Relaxed structures from a DFT study of an N vacancy near the interface of Al2O3 on GaN(0001)

They can include metastable forms and reference structures, such as a clean host or a free molecule. Learned potentials proposed many of the starting structures, and made any amorphous part.

A periodic cell (Al52Ga75H4N74O79, charge +1), relaxed in r2SCAN:
284
Lattice="11.4785 0 0 -0.4415 11.47 0 -0.3313 -0.3754 23.6772" pbc="T T T"
N 7.859 5.499 0.044
N 0.793 10.086 0.045
N 8.739 2.459 0.112
N 2.522 4.009 0.084
N 10.953 4.789 0.128
N 6.537 0.174 0.231
N 0.335 1.688 0.191
N 4.745 6.267 0.177
N 6.963 8.555 0.155
N 3.903 9.364 0.194
N 1.683 7.063 0.263
N 10.046 7.833 0.303
N 9.153 10.891 0.286
Ga 5.158 1.485 0.667
Ga 2.157 2.195 0.695
Ga 7.352 3.738 0.669
Ga 4.312 4.466 0.746
Ga 2.544 10.631 0.738
Ga 8.298 0.734 0.847
Ga 10.472 3.009 0.763
Ga 1.222 5.244 0.795
Ga 9.571 6.003 0.8
Ga 6.555 6.751 0.769
Ga 3.481 7.575 0.811
Ga 0.341 8.358 0.83
Ga 5.67 9.83 0.821
Ga 10.963 11.338 0.792
Ga 8.682 9.087 0.883
N 5.184 1.442 2.663
N 2.109 2.206 2.672
N 10.503 2.974 2.721
N 7.395 3.729 2.675
N 4.305 4.49 2.714
N 6.527 6.788 2.734
N 2.539 10.626 2.709
N 10.954 11.374 2.74
N 8.287 0.693 2.777
N 1.227 5.274 2.765
N 9.609 6.015 2.755
N 3.432 7.564 2.773
N 0.358 8.325 2.791
N 8.724 9.091 2.81
N 5.648 9.855 2.763
Ga 3.432 0.942 3.336
Ga 5.642 3.213 3.327
Ga 4.766 6.266 3.349
Ga 6.507 0.188 3.363
Ga 0.352 1.698 3.353
Ga 8.725 2.485 3.366
Ga 2.553 3.973 3.353
Ga 10.931 4.748 3.38
Ga 7.834 5.496 3.356
Ga 1.677 7.047 3.373
Ga 10.049 7.799 3.383
Ga 6.955 8.569 3.4
Ga 3.87 9.37 3.363
Ga 0.798 10.122 3.395
Ga 9.177 10.886 3.394
N 6.513 0.177 5.314
N 3.42 0.941 5.299
N 0.348 1.688 5.315
N 8.742 2.472 5.324
N 5.64 3.224 5.29
N 2.535 3.999 5.315
N 10.947 4.76 5.338
N 7.84 5.516 5.311
N 4.735 6.289 5.306
N 10.078 7.796 5.337
N 6.968 8.583 5.344
N 3.85 9.348 5.317
N 0.79 10.09 5.342
N 9.185 10.878 5.343
Ga 5.186 1.446 5.949
Ga 4.318 4.492 5.93
Ga 3.43 7.568 5.944
Ga 11.383 -0.085 5.997
Ga 8.286 0.68 5.962
Ga 2.099 2.197 5.979
Ga 10.507 2.953 5.983
Ga 7.404 3.734 5.954
Ga 1.216 5.237 5.996
Ga 9.598 6.019 5.972
Ga 6.527 6.797 5.953
Ga 0.329 8.333 5.995
Ga 8.744 9.094 5.977
Ga 5.638 9.866 5.961
Ga 2.545 10.637 5.978
N -0.075 -0.1 7.946
N 8.291 0.665 7.912
N 5.172 1.448 7.892
N 2.092 2.201 7.933
N 10.518 2.95 7.938
N 7.412 3.736 7.9
N 4.311 4.507 7.866
N 1.216 5.268 7.943
N 9.601 6.017 7.914
N 6.533 6.812 7.891
N 3.407 7.567 7.877
N 0.352 8.302 7.926
N 8.765 9.086 7.92
N 5.627 9.876 7.901
N 2.53 10.63 7.919
Ga 8.734 2.447 8.546
Ga 5.634 3.228 8.509
Ga 2.575 3.974 8.545
Ga 4.765 6.293 8.487
Ga 6.975 8.614 8.519
Ga 3.859 9.367 8.538
Ga 6.508 0.201 8.558
Ga 3.423 0.933 8.588
Ga 0.346 1.666 8.635
Ga 10.892 4.745 8.584
Ga 7.834 5.523 8.563
Ga 1.673 7.053 8.593
Ga 10.056 7.781 8.589
Ga 0.791 10.087 8.616
Ga 9.191 10.877 8.583
N 5.628 3.253 10.43
N 4.774 6.323 10.403
N 6.986 8.666 10.445
N 6.483 0.249 10.5
N 3.396 0.924 10.536
N 8.738 2.45 10.479
N 2.596 3.976 10.497
N 10.875 4.743 10.549
N 7.81 5.533 10.519
N 10.069 7.752 10.535
N 3.849 9.371 10.471
N 9.215 10.885 10.524
N 0.343 1.633 10.624
N 1.694 7.028 10.558
N 0.798 10.014 10.572
Ga 1.221 5.214 11.011
Ga 10.473 2.925 11.148
Ga 7.39 3.717 11.053
Ga 4.375 4.558 11.07
Ga 6.507 6.869 11.073
Ga 3.487 7.588 11.092
Ga 8.77 9.11 11.096
Ga 5.629 9.923 11.063
Ga 8.276 0.667 11.181
Ga 5.143 1.52 11.173
Ga 2.12 2.211 11.205
Ga 2.535 10.61 11.208
Ga 9.531 6.02 11.279
Ga 0.335 8.237 11.261
Ga -0.514 11.269 11.303
H 8.306 0.606 12.713
O 1.102 5.034 12.836
O 6.582 7.391 12.832
O 4.781 1.943 12.944
O 7.316 3.367 12.872
O 4.775 4.784 12.907
O 3.88 7.51 12.887
O 9.076 8.962 12.92
O 5.326 10.003 12.873
O 1.834 2.458 13.037
O 10.395 3.008 13.079
O 9.034 6.132 13.131
O -0.248 10.709 13.092
O 2.553 10.833 13.085
O 0.226 7.854 13.158
Al 5.604 3.312 13.745
Al 8.14 7.675 13.666
Al 0.51 3.594 13.794
Al 5.294 8.392 13.809
Al 8.726 2.906 13.889
Al 4.031 6.069 13.918
Al 0.841 6.383 13.943
Al 4.16 10.907 13.942
Al 10.569 9.203 14.076
Al 1.133 11.136 14.309
Al 2.851 2.4 14.514
O 8.657 1.333 14.749
O -0.285 5.234 14.829
O 2.432 6.199 14.759
Al 9.344 5.739 14.914
O 6.965 8.628 14.852
O 5.542 0.476 15.009
O 4.12 3.605 14.988
O 4.25 9.43 14.972
O 5.082 6.864 15.061
O 9.648 7.627 15.099
O 3.056 0.74 15.204
O 0.424 0.781 15.183
O 6.654 2.982 15.223
O 8.977 4.022 15.184
O 0.71 9.617 15.229
O 9.442 10.251 15.217
Al 10.149 0.508 15.374
O 1.367 3.144 15.353
Al 7.029 1.179 15.591
O 7.531 5.95 15.649
Al 7.959 9.647 15.943
Al 6.501 7.324 16.127
Al 7.459 4.229 16.286
Al 4.505 0.847 16.497
Al 2.429 6.504 16.505
Al 0.63 1.989 16.637
Al -0.15 5.086 16.636
O 7.256 11.101 16.562
Al 4.337 3.97 16.719
Al 4.075 9.17 16.662
O 10.328 1.467 16.838
O 2.598 8.225 16.848
O 0.745 6.536 16.878
Al 0.974 9.084 16.887
O 9.733 5.832 16.965
Al 9.617 7.617 17.021
O 7.968 8.278 17.083
O 6.148 1.45 17.207
O 3.81 2.373 17.272
O 5.916 4.533 17.361
O 3.219 5.217 17.415
O 5.33 8.063 17.352
O 10.762 8.909 17.436
O 0.018 3.579 17.512
O 3.978 10.763 17.464
O 8.498 3.828 17.774
Al 9.543 2.46 18.032
Al 7.139 0.372 18.081
O 1.515 1.404 18.124
O 1.552 9.854 18.474
Al 9.056 5.367 18.7
O 8.488 1.188 18.764
Al 3.282 2.32 18.956
O 9.693 7.228 19.009
Al 5.068 7.682 19.064
Al 10.267 9.312 19.115
Al 1.529 -0.021 19.204
Al 5.885 4.64 19.187
O 5.903 10.8 19.257
O -0.633 11.029 19.307
Al 0.306 3.477 19.385
O 2.132 3.682 19.365
Al 2.922 5.326 19.375
O 4.643 6.015 19.424
O 3.744 8.817 19.436
O 8.68 10.126 19.371
Al 4.089 10.658 19.362
O 10.557 2.207 19.5
O 10.697 4.964 19.466
O 1.664 6.647 19.457
O 3.39 0.608 19.608
Al 9.86 0.508 19.684
O 4.801 3.275 19.667
O 7.525 5.21 19.708
Al 1.939 8.45 19.652
Al -0.203 6.674 19.825
O 6.494 8.097 19.944
Al 7.108 9.691 19.87
O 0.108 8.512 20.086
O 1.575 -0.281 21.142
O 6.726 2.087 21.348
O 0.529 3.621 21.319
O 3.035 5.146 21.31
O 3.975 10.626 21.334
O 9.323 0.635 21.419
Al 5.233 2.942 21.543
O 5.799 4.773 21.543
O 2.034 8.647 21.479
O 3.403 2.29 21.563
O 8.956 3.861 21.587
Al 7.595 5.133 21.643
O 10.787 6.325 21.571
O 7.234 9.761 21.643
Al 3.161 0.461 21.671
O 8.02 6.921 21.735
O 4.827 7.644 21.755
O 10.024 9.264 21.755
Al 0.47 9.591 21.762
Al 8.343 2.135 21.896
Al 2.23 3.646 21.86
Al 10.603 4.523 21.911
Al 6.628 8.07 21.887
Al 4.473 5.898 21.984
Al 3.661 9.005 22.008
Al 9.626 7.529 22.148
Al 8.76 10.48 22.14
H -0.019 1.292 22.846
H 6.242 -0.231 22.887
H 1.347 6.715 22.919
N 3.089 0.513 23.653
N 5.258 2.866 23.654

A periodic cell (Al52Ga75H4N74O79, charge +2, net moment 1 μB), relaxed in r2SCAN:
284
Lattice="11.4785 0 0 -0.4415 11.47 0 -0.3313 -0.3754 23.6772" pbc="T T T"
N 7.859 5.497 0.044
N 0.794 10.094 0.039
N 8.737 2.459 0.108
N 2.528 4.003 0.069
N 10.946 4.787 0.11
N 6.538 0.175 0.227
N 0.335 1.691 0.186
N 4.752 6.263 0.168
N 6.963 8.555 0.155
N 3.906 9.37 0.183
N 1.683 7.065 0.27
N 10.039 7.835 0.299
N 9.153 10.892 0.284
Ga 5.159 1.486 0.659
Ga 2.159 2.192 0.681
Ga 10.47 3.009 0.749
Ga 7.352 3.737 0.661
Ga 4.314 4.463 0.733
Ga 1.217 5.223 0.75
Ga 2.546 10.633 0.726
Ga 8.298 0.736 0.839
Ga 9.571 6.001 0.787
Ga 6.56 6.75 0.76
Ga 3.503 7.581 0.773
Ga 0.327 8.374 0.796
Ga 5.673 9.834 0.81
Ga 10.961 11.344 0.783
Ga 8.679 9.092 0.876
N 5.185 1.442 2.661
N 2.11 2.204 2.667
N 10.503 2.975 2.714
N 7.396 3.73 2.674
N 4.305 4.49 2.71
N 1.224 5.256 2.743
N 6.53 6.789 2.732
N 2.539 10.624 2.705
N 10.953 11.376 2.737
N 8.288 0.693 2.773
N 9.613 6.016 2.751
N 3.45 7.568 2.756
N 0.349 8.336 2.777
N 8.724 9.093 2.809
N 5.649 9.857 2.757
Ga 1.679 7.045 3.151
Ga 3.435 0.942 3.328
Ga 0.352 1.701 3.344
Ga 5.644 3.212 3.321
Ga 2.559 3.966 3.339
Ga 7.837 5.494 3.348
Ga 4.775 6.26 3.335
Ga 3.875 9.378 3.349
Ga 6.509 0.191 3.354
Ga 8.724 2.485 3.356
Ga 10.926 4.745 3.367
Ga 10.042 7.798 3.372
Ga 6.955 8.57 3.391
Ga 0.799 10.131 3.384
Ga 9.176 10.889 3.387
N 6.516 0.184 5.309
N 3.425 0.933 5.295
N 0.349 1.697 5.311
N 8.737 2.47 5.319
N 5.64 3.226 5.288
N 2.544 3.987 5.309
N 10.939 4.755 5.331
N 7.851 5.513 5.307
N 4.752 6.281 5.298
N 10.064 7.797 5.332
N 6.961 8.583 5.34
N 3.858 9.361 5.309
N 0.791 10.106 5.337
N 9.185 10.88 5.342
Ga 4.324 4.487 5.938
Ga 11.373 -0.061 6.001
Ga 8.285 0.682 5.964
Ga 5.189 1.449 5.951
Ga 2.107 2.172 5.983
Ga 10.49 2.939 5.987
Ga 7.403 3.732 5.955
Ga 9.599 6.017 5.982
Ga 6.554 6.791 5.956
Ga 3.593 7.613 6
Ga 8.721 9.106 5.98
Ga 5.654 9.886 5.964
Ga 2.548 10.64 5.988
Ga 1.18 5.076 6.06
Ga 0.209 8.451 6.058
N -0.074 -0.099 7.947
N 8.293 0.664 7.911
N 5.174 1.447 7.892
N 2.095 2.199 7.933
N 10.519 2.95 7.938
N 7.415 3.735 7.9
N 4.313 4.507 7.869
N 9.603 6.017 7.919
N 6.537 6.811 7.891
N 3.418 7.568 7.89
N 0.345 8.309 7.945
N 8.765 9.085 7.92
N 5.628 9.877 7.9
N 2.53 10.628 7.923
N 1.215 5.256 7.96
Ga 5.64 3.225 8.515
Ga 4.778 6.281 8.508
Ga 6.974 8.614 8.53
Ga 6.512 0.203 8.566
Ga 3.427 0.933 8.597
Ga 0.347 1.667 8.647
Ga 8.733 2.445 8.554
Ga 2.589 3.962 8.57
Ga 10.878 4.739 8.61
Ga 7.835 5.519 8.573
Ga 1.674 7.052 8.59
Ga 10.042 7.777 8.614
Ga 3.864 9.38 8.56
Ga 0.795 10.101 8.642
Ga 9.191 10.878 8.593
N 5.631 3.252 10.431
N 4.779 6.321 10.414
N 6.486 0.248 10.503
N 3.398 0.922 10.54
N 8.741 2.449 10.482
N 2.6 3.974 10.509
N 7.813 5.532 10.524
N 1.696 7.027 10.549
N 10.068 7.751 10.546
N 6.988 8.665 10.45
N 3.852 9.372 10.48
N 9.218 10.884 10.529
N 0.345 1.633 10.628
N 10.875 4.741 10.561
N 0.8 10.015 10.583
Ga 1.224 5.214 11.021
Ga 7.393 3.716 11.062
Ga 4.381 4.553 11.085
Ga 6.511 6.869 11.088
Ga 3.489 7.587 11.101
Ga 8.77 9.112 11.111
Ga 5.634 9.924 11.076
Ga 8.278 0.667 11.191
Ga 5.147 1.519 11.18
Ga 2.123 2.207 11.218
Ga 10.474 2.922 11.163
Ga 2.538 10.61 11.224
Ga 9.531 6.019 11.297
Ga 0.337 8.235 11.272
Ga -0.514 11.27 11.319
H 8.309 0.599 12.721
O 1.106 5.038 12.841
O 6.588 7.396 12.841
O 4.779 1.946 12.944
O 7.319 3.362 12.875
O 4.788 4.786 12.912
O 3.885 7.511 12.891
O 9.08 8.963 12.929
O 5.326 10.008 12.879
O 1.834 2.459 13.041
O 10.396 3.01 13.085
O 9.036 6.132 13.138
O -0.246 10.713 13.102
O 2.553 10.831 13.091
O 0.231 7.851 13.158
Al 8.144 7.677 13.682
Al 5.607 3.31 13.753
Al 0.512 3.6 13.804
Al 5.298 8.398 13.82
Al 8.726 2.907 13.9
Al 4.041 6.069 13.923
Al 0.849 6.387 13.953
Al 4.158 10.914 13.952
Al 10.571 9.206 14.091
Al 1.135 11.132 14.325
Al 2.852 2.397 14.518
O 8.662 1.331 14.752
O -0.278 5.234 14.833
O 2.442 6.196 14.76
Al 9.349 5.739 14.922
O 6.967 8.633 14.859
O 5.548 0.483 15.011
O 4.124 3.604 14.987
O 4.253 9.435 14.976
O 5.088 6.868 15.067
O 9.649 7.629 15.103
O 3.065 0.734 15.201
O 0.433 0.776 15.205
O 6.662 2.984 15.224
O 8.98 4.025 15.191
O 0.709 9.604 15.23
O 9.445 10.255 15.227
Al 10.155 0.513 15.385
O 1.373 3.143 15.354
Al 7.035 1.18 15.597
O 7.538 5.956 15.655
Al 7.96 9.653 15.95
Al 6.505 7.329 16.135
Al 7.46 4.234 16.288
Al 4.512 0.85 16.5
Al 2.442 6.512 16.503
Al 0.634 2.004 16.646
Al -0.134 5.106 16.64
O 7.257 11.106 16.569
Al 4.334 3.971 16.719
Al 4.083 9.177 16.667
O 10.329 1.498 16.836
O 0.748 6.577 16.85
O 2.614 8.227 16.855
Al 0.972 9.053 16.886
O 9.745 5.835 16.973
Al 9.614 7.619 17.026
O 7.968 8.283 17.09
O 6.15 1.458 17.211
O 3.807 2.374 17.268
O 5.912 4.539 17.356
O 3.211 5.216 17.419
O 5.334 8.068 17.358
O 10.757 8.91 17.438
O 0.054 3.608 17.52
O 3.984 10.768 17.468
O 8.495 3.836 17.779
Al 9.523 2.46 18.04
Al 7.133 0.374 18.086
O 1.519 1.418 18.137
O 1.55 9.848 18.47
Al 9.056 5.37 18.706
O 8.484 1.186 18.771
Al 3.276 2.316 18.951
O 9.691 7.223 19.018
Al 5.07 7.683 19.067
Al 10.271 9.32 19.113
Al 1.533 -0.023 19.199
Al 5.883 4.64 19.18
O 5.904 10.798 19.261
O -0.63 11.036 19.302
Al 0.309 3.474 19.383
O 2.139 3.681 19.388
Al 2.919 5.33 19.373
O 4.641 6.016 19.43
O 1.656 6.647 19.45
O 3.746 8.818 19.449
O 8.685 10.129 19.382
Al 4.092 10.66 19.363
O 10.551 2.212 19.495
O 10.689 4.959 19.496
O 3.391 0.606 19.608
Al 1.938 8.451 19.649
Al 9.863 0.51 19.685
O 4.803 3.272 19.662
O 7.52 5.214 19.707
Al -0.205 6.677 19.831
O 6.496 8.096 19.947
Al 7.11 9.691 19.87
O 0.106 8.517 20.089
O 1.577 -0.281 21.14
O 6.722 2.072 21.349
O 0.526 3.608 21.321
O 3.03 5.155 21.311
O 3.981 10.63 21.335
O 9.329 0.638 21.421
Al 5.234 2.936 21.529
O 5.799 4.764 21.544
O 2.032 8.643 21.48
O 3.411 2.287 21.563
O 8.946 3.858 21.582
Al 7.591 5.131 21.633
O 10.793 6.332 21.58
O 7.234 9.761 21.645
Al 3.164 0.461 21.661
O 8.017 6.918 21.736
Al 2.233 3.641 21.833
O 4.83 7.642 21.757
O 10.025 9.266 21.761
Al 0.469 9.592 21.75
Al 8.34 2.132 21.89
Al 10.596 4.522 21.879
Al 6.629 8.07 21.882
Al 4.478 5.896 21.968
Al 3.664 9.006 21.99
Al 9.621 7.531 22.139
Al 8.76 10.482 22.135
H -0.019 1.295 22.841
H 6.242 -0.228 22.882
H 1.346 6.721 22.925
N 3.091 0.513 23.651
N 5.261 2.864 23.655

A periodic cell (Al52Ga75H4N74O79, charge +3), relaxed in r2SCAN:
284
Lattice="11.4785 0 0 -0.4415 11.47 0 -0.3313 -0.3754 23.6772" pbc="T T T"
N 2.532 3.996 0.048
N 7.856 5.495 0.044
N 0.792 10.101 0.034
N 8.732 2.459 0.106
N 10.935 4.784 0.087
N 6.536 0.176 0.222
N 0.333 1.692 0.18
N 4.756 6.257 0.16
N 6.959 8.554 0.155
N 3.906 9.375 0.17
N 1.68 7.066 0.295
N 10.027 7.835 0.296
N 9.149 10.894 0.281
Ga 5.157 1.485 0.649
Ga 2.159 2.189 0.665
Ga 10.464 3.008 0.734
Ga 7.348 3.735 0.654
Ga 4.312 4.459 0.719
Ga 1.207 5.195 0.707
Ga 3.527 7.588 0.742
Ga 2.545 10.633 0.714
Ga 8.294 0.736 0.83
Ga 9.569 5.998 0.773
Ga 6.563 6.748 0.752
Ga 0.304 8.393 0.771
Ga 5.673 9.838 0.798
Ga 10.955 11.35 0.775
Ga 8.671 9.096 0.87
N 5.182 1.442 2.657
N 2.109 2.202 2.66
N 10.5 2.975 2.707
N 7.393 3.729 2.672
N 4.301 4.49 2.706
N 1.22 5.242 2.724
N 9.614 6.015 2.747
N 6.531 6.787 2.729
N 3.458 7.569 2.746
N 2.537 10.62 2.701
N 10.951 11.376 2.734
N 8.286 0.692 2.768
N 0.341 8.34 2.771
N 8.721 9.093 2.808
N 5.646 9.858 2.751
Ga 1.677 7.041 2.93
Ga 6.508 0.193 3.343
Ga 3.435 0.94 3.317
Ga 0.35 1.703 3.33
Ga 8.719 2.484 3.344
Ga 5.642 3.21 3.314
Ga 2.559 3.96 3.324
Ga 7.838 5.491 3.338
Ga 4.778 6.254 3.321
Ga 3.874 9.38 3.333
Ga 10.922 4.742 3.352
Ga 10.035 7.797 3.36
Ga 6.95 8.57 3.379
Ga 0.797 10.134 3.373
Ga 9.173 10.891 3.379
N 6.518 0.194 5.301
N 3.429 0.921 5.289
N 0.348 1.709 5.305
N 8.728 2.467 5.311
N 5.636 3.227 5.285
N 2.549 3.978 5.303
N 10.933 4.753 5.323
N 7.864 5.506 5.302
N 4.763 6.272 5.291
N 10.051 7.796 5.327
N 6.946 8.581 5.335
N 3.86 9.37 5.301
N 0.788 10.118 5.333
N 9.183 10.88 5.339
Ga 5.189 1.452 5.95
Ga 4.326 4.482 5.946
Ga 11.362 -0.033 6.001
Ga 8.282 0.685 5.965
Ga 2.117 2.143 5.982
Ga 10.464 2.924 5.986
Ga 7.399 3.73 5.955
Ga 9.601 6.015 5.993
Ga 6.585 6.778 5.957
Ga 8.689 9.114 5.979
Ga 5.668 9.913 5.963
Ga 2.547 10.637 5.998
Ga 1.134 4.884 6.128
Ga 3.79 7.668 6.062
Ga 0.065 8.586 6.125
N -0.075 -0.1 7.945
N 8.293 0.662 7.91
N 5.173 1.444 7.889
N 2.094 2.197 7.932
N 10.518 2.95 7.935
N 7.415 3.734 7.899
N 4.313 4.503 7.873
N 9.602 6.015 7.925
N 6.536 6.808 7.889
N 3.424 7.567 7.893
N 8.764 9.083 7.918
N 5.626 9.875 7.898
N 2.528 10.626 7.927
N 1.212 5.245 7.97
N 0.337 8.313 7.954
Ga 5.644 3.219 8.521
Ga 4.787 6.267 8.529
Ga 6.972 8.614 8.539
Ga 6.513 0.204 8.572
Ga 3.43 0.933 8.605
Ga 8.731 2.441 8.562
Ga 2.602 3.95 8.592
Ga 10.862 4.734 8.635
Ga 7.832 5.514 8.585
Ga 1.672 7.049 8.586
Ga 10.027 7.77 8.637
Ga 3.865 9.392 8.58
Ga 9.189 10.878 8.601
Ga 0.344 1.667 8.656
Ga 0.797 10.113 8.666
N 5.632 3.248 10.433
N 4.78 6.317 10.424
N 6.486 0.247 10.504
N 3.398 0.918 10.541
N 8.744 2.446 10.485
N 2.603 3.972 10.518
N 7.813 5.53 10.53
N 1.696 7.026 10.536
N 6.986 8.664 10.454
N 3.852 9.371 10.488
N 9.219 10.882 10.533
N 0.344 1.63 10.63
N 10.874 4.739 10.572
N 10.065 7.748 10.557
N 0.798 10.014 10.594
Ga 1.225 5.213 11.028
Ga 7.394 3.711 11.069
Ga 4.386 4.547 11.098
Ga 6.513 6.867 11.103
Ga 3.49 7.586 11.108
Ga 8.767 9.113 11.127
Ga 5.636 9.925 11.088
Ga 8.277 0.665 11.199
Ga 5.147 1.516 11.186
Ga 2.123 2.201 11.225
Ga 10.473 2.917 11.178
Ga 2.538 10.608 11.238
Ga 9.529 6.016 11.316
Ga 0.336 8.232 11.281
Ga -0.516 11.269 11.336
H 8.308 0.588 12.728
O 1.108 5.04 12.844
O 6.591 7.402 12.849
O 4.771 1.945 12.945
O 7.321 3.352 12.877
O 4.803 4.786 12.916
O 3.892 7.514 12.892
O 9.082 8.964 12.938
O 5.323 10.019 12.885
O 1.833 2.456 13.04
O 10.399 3.011 13.092
O 9.037 6.131 13.146
O -0.247 10.715 13.114
O 2.548 10.823 13.095
O 0.233 7.845 13.155
Al 8.147 7.678 13.698
Al 5.61 3.303 13.76
Al 0.517 3.602 13.81
Al 5.301 8.411 13.829
Al 8.726 2.909 13.912
Al 4.057 6.072 13.922
Al 0.859 6.389 13.96
Al 4.151 10.929 13.964
Al 10.572 9.206 14.107
Al 1.138 11.116 14.346
Al 2.861 2.386 14.511
O 8.67 1.33 14.755
O -0.265 5.235 14.84
O 2.458 6.187 14.752
Al 9.359 5.739 14.932
O 6.968 8.64 14.865
O 5.559 0.491 15.014
O 4.129 3.595 14.985
O 4.258 9.445 14.98
O 5.09 6.874 15.075
O 9.643 7.631 15.108
O 3.083 0.719 15.191
O 0.449 0.763 15.236
O 6.672 2.986 15.224
O 8.98 4.033 15.195
O 0.705 9.574 15.23
O 9.448 10.264 15.238
O 1.387 3.136 15.347
Al 10.167 0.522 15.398
Al 7.044 1.183 15.602
O 7.547 5.967 15.669
Al 7.962 9.662 15.955
Al 6.508 7.337 16.145
Al 7.457 4.242 16.287
Al 4.522 0.855 16.503
Al 2.473 6.526 16.487
Al -0.103 5.152 16.646
O 7.259 11.112 16.576
Al 0.646 2.03 16.654
Al 4.325 3.969 16.716
Al 4.098 9.191 16.671
O 10.334 1.556 16.823
O 0.758 6.662 16.789
O 2.648 8.228 16.861
Al 0.963 8.971 16.876
O 9.766 5.84 16.983
Al 9.598 7.621 17.035
O 7.961 8.293 17.099
O 6.155 1.468 17.215
O 3.802 2.372 17.266
O 5.902 4.544 17.349
O 3.192 5.212 17.417
O 5.34 8.076 17.366
O 10.741 8.907 17.441
O 0.123 3.662 17.528
O 3.995 10.777 17.477
O 8.49 3.848 17.781
Al 9.492 2.459 18.045
Al 7.124 0.373 18.09
O 1.521 1.436 18.151
O 1.54 9.827 18.458
Al 9.055 5.372 18.714
O 8.479 1.178 18.775
Al 3.271 2.31 18.948
O 9.682 7.211 19.029
Al 5.068 7.684 19.07
Al 10.278 9.338 19.106
Al 1.54 -0.032 19.18
Al 5.879 4.638 19.17
O 5.907 10.795 19.267
O -0.627 11.049 19.288
Al 0.314 3.473 19.378
O 2.149 3.679 19.421
Al 2.911 5.335 19.37
O 4.635 6.015 19.429
O 1.636 6.646 19.432
O 8.693 10.132 19.399
Al 4.098 10.659 19.368
O 10.544 2.223 19.479
O 10.676 4.95 19.535
O 3.745 8.817 19.467
O 3.389 0.598 19.605
Al 1.932 8.45 19.644
Al 9.868 0.517 19.686
O 4.807 3.266 19.656
O 7.511 5.215 19.706
Al -0.217 6.682 19.844
Al 7.115 9.687 19.869
O 6.495 8.094 19.95
O 0.097 8.522 20.092
O 1.577 -0.288 21.133
O 0.52 3.59 21.321
O 3.018 5.169 21.312
O 3.983 10.633 21.336
O 9.336 0.644 21.423
O 6.716 2.053 21.351
Al 5.233 2.927 21.514
O 5.794 4.755 21.545
O 2.026 8.632 21.48
O 3.418 2.281 21.559
O 8.931 3.854 21.576
Al 7.583 5.128 21.624
O 10.798 6.341 21.593
O 7.233 9.759 21.647
Al 3.162 0.458 21.651
O 8.012 6.913 21.738
Al 0.466 9.591 21.74
Al 2.235 3.636 21.798
Al 10.586 4.521 21.838
O 4.83 7.638 21.759
O 10.024 9.267 21.77
Al 8.334 2.129 21.885
Al 6.627 8.069 21.877
Al 4.478 5.892 21.955
Al 3.663 9.004 21.968
Al 9.613 7.534 22.133
Al 8.758 10.484 22.128
H -0.023 1.297 22.835
H 6.24 -0.225 22.877
H 1.341 6.726 22.948
N 3.09 0.51 23.646
N 5.26 2.861 23.656
